Relaxed structures: monolayer antimonene on Ir(100)

The learned potential PET-MAD placed the sheet on the contact. DFT then relaxed the sheet and the contact's outer planes.

The sheet on a slab of the contact (Ir90Sb18), relaxed in r2SCAN+rVV10:
108
Lattice="-2.0353 10.5758 0 -12.2119 0 0 0 0 25.7567" pbc="T T F"
Ir -6.106 0 7.018
Ir 0 0 7.018
Ir -9.724 1.175 7.018
Ir -3.618 1.175 7.018
Ir -7.237 2.35 7.018
Ir -1.131 2.35 7.018
Ir -10.855 3.525 7.018
Ir -4.749 3.525 7.018
Ir -8.367 4.7 7.018
Ir -2.261 4.7 7.018
Ir -11.986 5.875 7.018
Ir -5.88 5.875 7.018
Ir -9.498 7.051 7.018
Ir -3.392 7.051 7.018
Ir -13.117 8.226 7.018
Ir -7.011 8.226 7.018
Ir -10.629 9.401 7.018
Ir -4.523 9.401 7.018
Ir -7.915 0.588 8.849
Ir -1.809 0.588 8.849
Ir -11.533 1.763 8.849
Ir -5.428 1.763 8.849
Ir -9.046 2.938 8.849
Ir -2.94 2.938 8.849
Ir -12.664 4.113 8.849
Ir -6.558 4.113 8.849
Ir -10.177 5.288 8.849
Ir -4.071 5.288 8.849
Ir -7.689 6.463 8.849
Ir -1.583 6.463 8.849
Ir -11.307 7.638 8.849
Ir -5.201 7.638 8.849
Ir -8.82 8.813 8.849
Ir -2.714 8.813 8.849
Ir -12.438 9.988 8.849
Ir -6.332 9.988 8.849
Ir -6.106 0 10.808
Ir 0 0 10.808
Ir -9.724 1.175 10.808
Ir -3.618 1.175 10.808
Ir -7.237 2.35 10.808
Ir -1.131 2.35 10.808
Ir -10.855 3.525 10.808
Ir -4.749 3.525 10.808
Ir -8.367 4.7 10.808
Ir -2.261 4.7 10.808
Ir -11.986 5.875 10.808
Ir -5.88 5.875 10.808
Ir -9.498 7.051 10.808
Ir -3.392 7.051 10.808
Ir -13.117 8.226 10.808
Ir -7.011 8.226 10.808
Ir -10.629 9.401 10.808
Ir -4.523 9.401 10.808
Ir -7.915 0.588 12.759
Ir -1.809 0.588 12.759
Ir -11.533 1.763 12.759
Ir -5.428 1.763 12.759
Ir -9.046 2.938 12.759
Ir -2.94 2.938 12.759
Ir -12.664 4.113 12.759
Ir -6.558 4.113 12.759
Ir -10.177 5.288 12.759
Ir -4.071 5.288 12.759
Ir -7.689 6.463 12.759
Ir -1.583 6.463 12.759
Ir -11.307 7.638 12.759
Ir -5.201 7.638 12.759
Ir -8.82 8.813 12.759
Ir -2.714 8.813 12.759
Ir -12.438 9.988 12.759
Ir -6.332 9.988 12.759
Ir -6.109 0.006 14.62
Ir -3.614 1.159 14.609
Ir -7.214 2.361 14.612
Ir -1.161 2.353 14.602
Ir -10.861 3.535 14.632
Ir -4.74 3.527 14.618
Ir -8.358 4.695 14.612
Ir -2.273 4.689 14.614
Ir -11.997 5.886 14.619
Ir -5.862 5.879 14.633
Ir -9.492 7.07 14.608
Ir -3.385 7.052 14.601
Ir -13.138 8.22 14.617
Ir -6.995 8.215 14.605
Ir -10.628 9.402 14.626
Ir -4.524 9.404 14.629
Ir -2.038 10.57 14.601
Ir -9.73 1.174 14.669
Sb -10.055 5.395 16.644
Sb -11.739 1.862 16.654
Sb -12.008 8.925 16.91
Sb -8.002 9.088 16.903
Sb -8.075 1.904 16.998
Sb -3.944 2.066 17.018
Sb -1.909 5.507 17.027
Sb -6.137 5.51 17.147
Sb -4.006 9.054 17.122
Sb -1.699 3.029 18.463
Sb -13.999 10.198 18.522
Sb -9.969 3.265 18.623
Sb -11.956 6.615 18.558
Sb -8.237 6.741 18.638
Sb -6.042 3.116 18.682
Sb -4.005 6.642 18.662
Sb -10.028 10.191 18.663
Sb -6.09 10.252 18.703

The sheet on a slab of the contact (Ir108Sb18), relaxed in r2SCAN+rVV10:
126
Lattice="-2.0353 10.5758 0 -12.2119 0 0 0 0 27.6938" pbc="T T F"
Ir -7.915 0.588 7.021
Ir -1.809 0.588 7.021
Ir -11.533 1.763 7.021
Ir -5.428 1.763 7.021
Ir -9.046 2.938 7.021
Ir -2.94 2.938 7.021
Ir -12.664 4.113 7.021
Ir -6.558 4.113 7.021
Ir -10.177 5.288 7.021
Ir -4.071 5.288 7.021
Ir -7.689 6.463 7.021
Ir -1.583 6.463 7.021
Ir -11.307 7.638 7.021
Ir -5.201 7.638 7.021
Ir -8.82 8.813 7.021
Ir -2.714 8.813 7.021
Ir -12.438 9.988 7.021
Ir -6.332 9.988 7.021
Ir -6.106 0 8.861
Ir 0 0 8.861
Ir -9.724 1.175 8.861
Ir -3.618 1.175 8.861
Ir -7.237 2.35 8.861
Ir -1.131 2.35 8.861
Ir -10.855 3.525 8.861
Ir -4.749 3.525 8.861
Ir -8.367 4.7 8.861
Ir -2.261 4.7 8.861
Ir -11.986 5.875 8.861
Ir -5.88 5.875 8.861
Ir -9.498 7.051 8.861
Ir -3.392 7.051 8.861
Ir -13.117 8.226 8.861
Ir -7.011 8.226 8.861
Ir -10.629 9.401 8.861
Ir -4.523 9.401 8.861
Ir -7.915 0.588 10.807
Ir -1.809 0.588 10.807
Ir -11.533 1.763 10.807
Ir -5.428 1.763 10.807
Ir -9.046 2.938 10.807
Ir -2.94 2.938 10.807
Ir -12.664 4.113 10.807
Ir -6.558 4.113 10.807
Ir -10.177 5.288 10.807
Ir -4.071 5.288 10.807
Ir -7.689 6.463 10.807
Ir -1.583 6.463 10.807
Ir -11.307 7.638 10.807
Ir -5.201 7.638 10.807
Ir -8.82 8.813 10.807
Ir -2.714 8.813 10.807
Ir -12.438 9.988 10.807
Ir -6.332 9.988 10.807
Ir -6.106 0 12.75
Ir 0 0 12.75
Ir -9.724 1.175 12.75
Ir -3.618 1.175 12.75
Ir -7.237 2.35 12.75
Ir -1.131 2.35 12.75
Ir -10.855 3.525 12.75
Ir -4.749 3.525 12.75
Ir -8.367 4.7 12.75
Ir -2.261 4.7 12.75
Ir -11.986 5.875 12.75
Ir -5.88 5.875 12.75
Ir -9.498 7.051 12.75
Ir -3.392 7.051 12.75
Ir -13.117 8.226 12.75
Ir -7.011 8.226 12.75
Ir -10.629 9.401 12.75
Ir -4.523 9.401 12.75
Ir -7.915 0.588 14.695
Ir -1.809 0.588 14.695
Ir -11.533 1.763 14.695
Ir -5.428 1.763 14.695
Ir -9.046 2.938 14.695
Ir -2.94 2.938 14.695
Ir -12.664 4.113 14.695
Ir -6.558 4.113 14.695
Ir -10.177 5.288 14.695
Ir -4.071 5.288 14.695
Ir -7.689 6.463 14.695
Ir -1.583 6.463 14.695
Ir -11.307 7.638 14.695
Ir -5.201 7.638 14.695
Ir -8.82 8.813 14.695
Ir -2.714 8.813 14.695
Ir -12.438 9.988 14.695
Ir -6.332 9.988 14.695
Ir -7.22 2.338 16.546
Ir -2.263 4.694 16.548
Ir -3.422 7.054 16.547
Ir -6.088 0.003 16.577
Ir -0.01 0.012 16.562
Ir -9.72 1.193 16.554
Ir -3.606 1.18 16.551
Ir -1.155 2.342 16.559
Ir -10.856 3.526 16.571
Ir -4.752 3.529 16.57
Ir -8.373 4.703 16.566
Ir -11.992 5.871 16.616
Ir -5.877 5.861 16.556
Ir -9.475 7.061 16.553
Ir -13.122 8.235 16.576
Ir -7.002 8.228 16.561
Ir -10.618 9.394 16.555
Ir -4.536 9.39 16.561
Sb -1.785 6.547 18.594
Sb -12.307 10.073 18.585
Sb -12.23 3.011 18.849
Sb -8.22 3.177 18.844
Sb -10.335 6.565 18.929
Sb -4.216 3.116 19.048
Sb -6.196 6.689 18.981
Sb -4.189 10.131 18.992
Sb -8.385 10.165 19.083
Sb -2.017 4.284 20.449
Sb -3.96 7.665 20.429
Sb -12.198 0.689 20.484
Sb -4.231 0.72 20.616
Sb -8.447 0.818 20.577
Sb -10.247 4.278 20.598
Sb -8.298 7.769 20.619
Sb -12.217 7.927 20.564
Sb -6.296 4.301 20.658
